Relaxed structures: P63/mmc AuSn(10-11) on Pm-3m LaPd3(100)

3 cells of AuSn(10-11) on 5 of LaPd3(100), with [01-1-1] along [012]; the film is strained by +1.8% and −1.7% in the plane and +0.1% along its normal. The learned potential PET-MAD placed the film on the substrate, for up to three pairs of terminations. DFT then relaxed up to 6 Å on each side of the interface, with the rest of the substrate held and the rest of the film rigid, and the same atoms of each slab alone.

The interface (24 Au, 15 La, 45 Pd and 24 Sn atoms), relaxed in r2SCAN+rVV10:
108
Lattice="4.1837 8.3675 0 -8.3675 4.1837 0 0 0 36" pbc="T T F"
La 0 0.001 6.567
La -4.183 4.184 6.567
La 0 4.184 6.567
La -4.183 8.368 6.567
La 0 8.368 6.567
Pd -2.092 2.087 6.949
Pd -6.276 6.271 6.949
Pd -2.092 6.271 6.949
Pd 2.091 6.271 6.949
Pd -2.092 10.455 6.949
Pd -4.182 2.091 8.771
Pd 0.001 2.091 8.771
Pd -6.276 4.181 8.771
Pd -2.092 4.181 8.771
Pd 2.091 4.181 8.771
Pd -4.182 6.275 8.771
Pd 0.001 6.275 8.771
Pd -2.092 8.364 8.771
Pd 2.091 8.364 8.771
Pd -4.182 10.459 8.771
Pd -2.095 2.091 10.886
La -4.189 4.182 10.901
La -0.005 4.182 10.901
Pd -6.279 6.274 10.886
Pd -2.095 6.274 10.886
Pd 2.089 6.274 10.886
La -4.189 8.366 10.901
La -0.005 8.366 10.901
La 4.179 8.366 10.901
Pd -2.095 10.458 10.886
Pd -4.198 2.099 12.975
Pd 0.004 2.09 12.972
Pd -6.278 4.181 12.984
Pd -2.101 4.192 12.973
Pd -4.194 6.278 12.987
Pd -0.001 6.27 12.961
Pd -6.269 8.357 12.978
Pd -2.106 8.367 12.978
Pd 2.09 8.364 12.962
Pd -4.178 10.445 12.978
Pd -2.104 2.094 15.009
La 0.001 4.183 15.04
Pd 2.108 6.26 15.029
La -0.028 8.353 15.035
La -4.178 12.539 15.043
La -4.194 4.21 15.063
Pd -6.285 6.275 15.088
Pd -2.094 6.276 15.066
La -4.183 8.343 15.089
Pd -2.099 10.452 15.082
Pd 2.039 8.36 17.024
Pd -4.156 2.155 17.131
Pd -2.064 4.205 17.108
Pd 2.046 4.183 17.136
Pd -0.076 2.093 17.224
Pd -6.298 4.195 17.201
Pd 0.068 6.248 17.158
Pd -4.178 6.284 17.321
Pd -2.057 8.348 17.27
Pd -4.12 10.402 17.267
Sn -2.179 2.276 18.941
Sn -1.922 6.138 18.943
Sn -6.386 6.291 18.938
Sn 3.804 8.199 18.98
Sn -1.868 10.509 18.974
Sn -4.266 8.406 19.126
Au 0.275 8.374 19.111
Au 2.01 6.157 19.202
Au -4.147 4.3 19.387
Au 0.02 4.123 19.486
Au -6.842 4.272 20.89
Au -1.782 8.303 20.858
Au -2.222 3.316 21.561
Sn 1.631 4.926 21.688
Au 3.071 7.567 21.842
Au -4.217 7.886 21.918
Sn 0.681 9.105 21.886
Sn -4.5 4.981 22.082
Sn -1.457 5.966 22.334
Sn -0.043 1.889 22.361
Sn -2.906 10.321 22.44
Au -4.599 2.695 23.643
Au -5.994 6.879 23.643
Au 0.979 6.879 23.643
Sn -2.243 3.477 24.989
Sn -3.638 7.66 24.989
Sn 3.335 7.66 24.989
Au 0.169 1.961 25.203
Au -1.225 6.145 25.203
Au -2.62 10.328 25.203
Sn -5.809 4.617 25.372
Sn 1.164 4.617 25.372
Sn -0.23 8.8 25.372
Au -2.069 1.209 26.727
Au -3.463 5.393 26.727
Au -4.858 9.576 26.727
Sn 0.355 2.004 28.038
Sn -1.04 6.188 28.038
Sn -2.434 10.371 28.038
Au -5.651 4.653 28.291
Au 1.322 4.653 28.291
Au -0.073 8.836 28.291
Sn -3.401 3.083 28.583
Sn -4.796 7.267 28.583
Sn 2.177 7.267 28.583
Au -1.059 3.855 29.454
Au -2.454 8.039 29.454
Au -3.848 12.222 29.454

The strained slab of P63/mmc AuSn(10-11) alone (24 Au and 24 Sn atoms), relaxed in r2SCAN+rVV10:
48
Lattice="4.1837 8.3675 0 -8.3675 4.1837 0 0 0 24" pbc="T T F"
Sn 1.135 2.307 6.588
Sn -0.26 6.491 6.587
Sn -1.654 10.674 6.588
Sn -2.623 3.405 7.047
Au -4.788 5.008 7.025
Au 2.185 5.008 7.025
Sn -4.017 7.589 7.046
Sn 2.956 7.589 7.047
Au 0.791 9.191 7.025
Au -7.235 4.149 8.27
Au -0.262 4.15 8.27
Au -1.656 8.333 8.27
Sn -4.924 4.891 9.79
Sn 2.049 4.891 9.79
Sn 0.655 9.075 9.79
Au -2.462 3.406 9.93
Au -3.857 7.59 9.929
Au 3.116 7.59 9.93
Sn -0.003 1.905 10.057
Sn -1.398 6.089 10.057
Sn -2.793 10.273 10.057
Au -4.643 2.643 11.522
Au -6.038 6.827 11.522
Au 0.935 6.827 11.522
Sn -2.287 3.424 12.868
Sn -3.682 7.608 12.868
Sn 3.291 7.608 12.868
Au 0.125 1.908 13.082
Au -1.269 6.092 13.082
Au -2.664 10.276 13.082
Sn -5.853 4.564 13.251
Sn 1.12 4.564 13.251
Sn -0.274 8.748 13.251
Au -2.113 1.157 14.606
Au -3.508 5.34 14.606
Au -4.902 9.524 14.606
Sn 0.31 1.952 15.917
Sn -1.084 6.135 15.917
Sn -2.479 10.319 15.917
Au -5.695 4.6 16.17
Au 1.278 4.6 16.17
Au -0.117 8.784 16.17
Sn -3.446 3.031 16.462
Sn -4.84 7.214 16.462
Sn 2.133 7.214 16.462
Au -1.103 3.802 17.333
Au -2.498 7.986 17.333
Au -3.892 12.17 17.333

The interface (24 Au, 15 La, 45 Pd and 24 Sn atoms), relaxed in r2SCAN+rVV10:
108
Lattice="4.1837 8.3675 0 -8.3675 4.1837 0 0 0 36" pbc="T T F"
La 0 0.001 6.576
La -4.183 4.184 6.576
La 0 4.184 6.576
La -4.183 8.368 6.576
La 0 8.368 6.576
Pd -2.092 2.087 6.959
Pd -6.276 6.271 6.959
Pd -2.092 6.271 6.959
Pd 2.091 6.271 6.959
Pd -2.092 10.455 6.959
Pd -4.182 2.091 8.781
Pd 0.001 2.091 8.781
Pd -6.276 4.181 8.78
Pd -2.092 4.181 8.78
Pd 2.091 4.181 8.78
Pd -4.182 6.275 8.781
Pd 0.001 6.275 8.781
Pd -2.092 8.364 8.78
Pd 2.091 8.364 8.78
Pd -4.182 10.459 8.781
Pd -2.095 2.091 10.895
La -4.189 4.182 10.911
La -0.005 4.182 10.911
Pd -6.279 6.274 10.895
Pd -2.095 6.274 10.895
Pd 2.089 6.274 10.895
La -4.189 8.366 10.911
La -0.005 8.366 10.911
La 4.179 8.366 10.911
Pd -2.095 10.458 10.895
Pd -0.003 2.075 12.971
Pd -6.271 4.168 12.996
Pd -2.106 4.174 12.976
Pd 2.089 4.192 12.96
Pd -4.176 6.271 12.974
Pd -0.017 6.285 12.981
Pd -2.094 8.385 13
Pd 2.084 8.37 12.988
Pd -4.179 10.465 12.993
Pd -0.011 10.459 13.001
La -0.013 4.15 15.027
Pd -6.266 6.286 15.036
Pd 2.074 6.274 15.044
La -4.219 8.345 15.049
Pd -2.096 2.077 15.101
La -8.359 4.184 15.078
La -4.167 4.19 15.076
Pd -2.097 6.287 15.074
La -0.004 8.391 15.092
Pd -2.098 10.471 15.133
Pd 0.113 2.145 17.12
Pd -2.103 4.219 17.108
Pd -6.217 4.39 17.135
Pd 0.018 6.149 17.083
Pd -4.323 10.432 17.139
Pd -4.211 6.288 17.201
Pd -2.22 8.401 17.193
Pd 2.125 8.374 17.159
Pd -4.101 2.141 17.293
Pd -6.281 8.306 17.252
Sn -2.196 10.683 18.698
Sn -0.082 8.142 18.77
Au -1.855 2.253 18.957
Au -2.123 6.278 19.01
Au -8.245 4.248 19.075
Au 2.125 6.189 19.116
Sn 0.068 4.214 19.172
Sn -4.266 8.316 19.232
Au -6.131 6.223 19.298
Sn -3.979 4.757 20.21
Au -0.026 10.412 20.343
Sn 2.126 8.431 20.72
Au 0.136 2.004 21.192
Au -2.661 9.575 21.212
Au -1.029 5.519 21.41
Sn -5.797 6.346 22.502
Sn 1.253 6.269 22.747
Au -3.339 4.919 23.02
Au -4.678 8.967 22.991
Sn -0.139 10.482 22.975
Sn -2.237 7.51 23.144
Sn -3.57 11.589 23.17
Sn -0.928 3.436 23.274
Au 2.562 9.084 23.285
Au -5.463 4.06 24.569
Au 1.51 4.06 24.569
Au 0.115 8.244 24.569
Sn -3.132 4.827 25.979
Sn -4.526 9.011 25.979
Sn 2.447 9.011 25.979
Au -0.712 3.313 26.136
Au -2.107 7.497 26.136
Au -3.502 11.681 26.136
Sn -6.675 5.979 26.301
Sn 0.298 5.979 26.301
Sn -1.096 10.162 26.301
Au -2.95 2.561 27.734
Au -4.344 6.745 27.734
Au 2.629 6.745 27.734
Sn -0.606 3.324 29.068
Au -6.787 5.914 29.113
Au 0.186 5.914 29.113
Sn -2.001 7.507 29.068
Au -1.208 10.098 29.113
Sn -3.395 11.691 29.068
Sn -4.325 4.424 29.42
Sn -5.72 8.608 29.42
Sn 1.253 8.608 29.42

The strained slab of P63/mmc AuSn(10-11) alone (24 Au and 24 Sn atoms), relaxed in r2SCAN+rVV10:
48
Lattice="4.1837 8.3675 0 -8.3675 4.1837 0 0 0 24" pbc="T T F"
Sn -2.714 9.996 6.484
Sn -0.688 7.749 6.88
Sn 0.41 3.781 7.268
Au -3.043 7.064 7.844
Au -1.894 2.732 8.044
Au 1.238 6.31 8.002
Sn 2.849 8.448 7.989
Au -0.295 10.191 7.993
Sn -3.924 4.519 8.116
Au -5.875 6.401 8.098
Au -6.938 3.716 8.27
Sn -4.945 8.982 8.255
Au -1.141 5.398 9.332
Au -2.452 9.539 9.633
Au 0.293 1.647 9.718
Sn 1.104 6.291 10.818
Au 2.244 8.867 10.942
Sn -0.136 10.472 10.85
Au -3.368 4.771 10.957
Sn -5.683 6.346 10.959
Au -4.749 9.028 11.107
Sn -3.657 11.645 11.232
Sn -2.275 7.354 11.275
Sn -1.035 3.321 11.354
Au -5.514 4.08 12.635
Au 1.459 4.08 12.635
Au 0.065 8.264 12.635
Sn -3.182 4.847 14.046
Sn -4.577 9.031 14.046
Sn 2.396 9.031 14.046
Au -0.763 3.334 14.203
Au -2.158 7.518 14.203
Au -3.552 11.701 14.203
Sn -6.725 5.999 14.368
Sn 0.248 5.999 14.368
Sn -1.147 10.183 14.368
Au -3 2.582 15.8
Au -4.395 6.766 15.8
Au 2.578 6.766 15.8
Sn -0.657 3.344 17.135
Sn -2.051 7.528 17.135
Sn -3.446 11.712 17.135
Au -6.837 5.935 17.179
Au 0.136 5.935 17.179
Au -1.259 10.118 17.179
Sn -4.376 4.444 17.486
Sn -5.77 8.628 17.486
Sn 1.203 8.628 17.486

The interface (24 Au, 15 La, 45 Pd and 24 Sn atoms), relaxed in r2SCAN+rVV10:
108
Lattice="4.1837 8.3675 0 -8.3675 4.1837 0 0 0 38.4" pbc="T T F"
Pd -0.004 2.089 7.675
Pd -6.279 4.179 7.675
Pd -2.095 4.179 7.675
Pd 2.089 4.179 7.675
Pd -4.188 6.273 7.675
Pd -0.004 6.273 7.675
Pd -2.095 8.363 7.675
Pd 2.089 8.363 7.675
Pd -4.188 10.457 7.675
Pd -0.004 10.457 7.675
La 0 -0.001 9.593
La -4.184 4.183 9.593
La 0 4.183 9.593
La -4.184 8.367 9.593
La 0 8.367 9.593
Pd -2.094 2.09 9.696
Pd -6.278 6.274 9.696
Pd -2.094 6.274 9.696
Pd 2.09 6.274 9.696
Pd -2.094 10.457 9.696
Pd -4.182 2.092 11.755
Pd 0.002 2.092 11.755
Pd -6.276 4.183 11.753
Pd -2.092 4.183 11.753
Pd 2.091 4.183 11.753
Pd -4.182 6.276 11.755
Pd 0.002 6.276 11.755
Pd -2.092 8.366 11.753
Pd 2.091 8.366 11.753
Pd -4.182 10.459 11.755
La 0.003 0.011 13.796
La -4.188 4.193 13.795
La 0 4.189 13.818
Pd 2.088 6.247 13.796
Pd -6.257 6.289 13.794
Pd -2.103 6.282 13.782
La 0.001 8.341 13.772
La -4.189 8.366 13.819
Pd -2.12 10.455 13.816
Pd -2.074 2.103 13.919
Pd 2.081 8.233 15.85
Pd -0.1 10.405 15.785
Pd 0.201 2.12 15.919
Pd -6.291 4.236 15.92
Pd -2.09 4.369 15.884
Pd -2.07 8.27 15.897
Pd -4.234 10.5 15.888
Pd 2.083 4.188 15.966
Pd -4.213 6.266 15.951
Pd -0.009 6.272 15.978
Pd -2.076 2.1 17.292
Pd -2.113 10.436 17.615
Pd 2.061 6.299 17.836
Pd -2.074 6.286 17.95
La -4.204 4.01 18.043
Pd -6.223 6.274 18.003
La -4.167 8.422 17.993
La 0.051 8.397 18.143
La -0.066 0.141 18.231
La -0.043 4.196 18.187
Au -2.298 2.074 19.923
Au -3.883 6.218 20.072
Sn -2.394 10.688 20.244
Au -5.027 10.285 20.274
Au -6.278 5.015 20.648
Sn -1.406 6.799 20.81
Sn 0.018 2.632 21.203
Au 0.893 5.372 21.166
Au -0.329 9.36 21.368
Sn -3.715 3.777 21.597
Sn 2.05 8.096 21.576
Sn -5.309 7.852 21.667
Au -2.74 8.795 22.573
Au -8.081 4.615 22.815
Au -1.253 4.715 22.807
Sn -5.832 5.449 24.097
Sn 1.168 5.499 24.136
Sn -0.313 9.61 24.152
Au -3.444 3.941 24.373
Au -4.773 8.129 24.406
Au 2.201 8.177 24.414
Sn -3.76 10.749 24.512
Sn -1.028 2.448 24.568
Sn -2.399 6.623 24.553
Au -5.62 3.192 25.906
Au 1.353 3.192 25.906
Au -0.041 7.376 25.906
Sn -3.288 3.959 27.317
Sn -4.683 8.143 27.317
Sn 2.29 8.143 27.317
Au -0.869 2.446 27.473
Au -2.264 6.63 27.473
Au -3.658 10.813 27.473
Sn -6.831 5.111 27.638
Sn 0.142 5.111 27.638
Sn -1.253 9.295 27.638
Au -3.106 1.694 29.071
Au -4.501 5.877 29.071
Au 2.472 5.877 29.071
Sn -0.763 2.456 30.406
Au -6.943 5.047 30.45
Au 0.03 5.047 30.45
Sn -2.157 6.64 30.406
Au -1.365 9.23 30.45
Sn -3.552 10.823 30.406
Sn -4.482 3.556 30.757
Sn -5.876 7.74 30.757
Sn 1.097 7.74 30.757
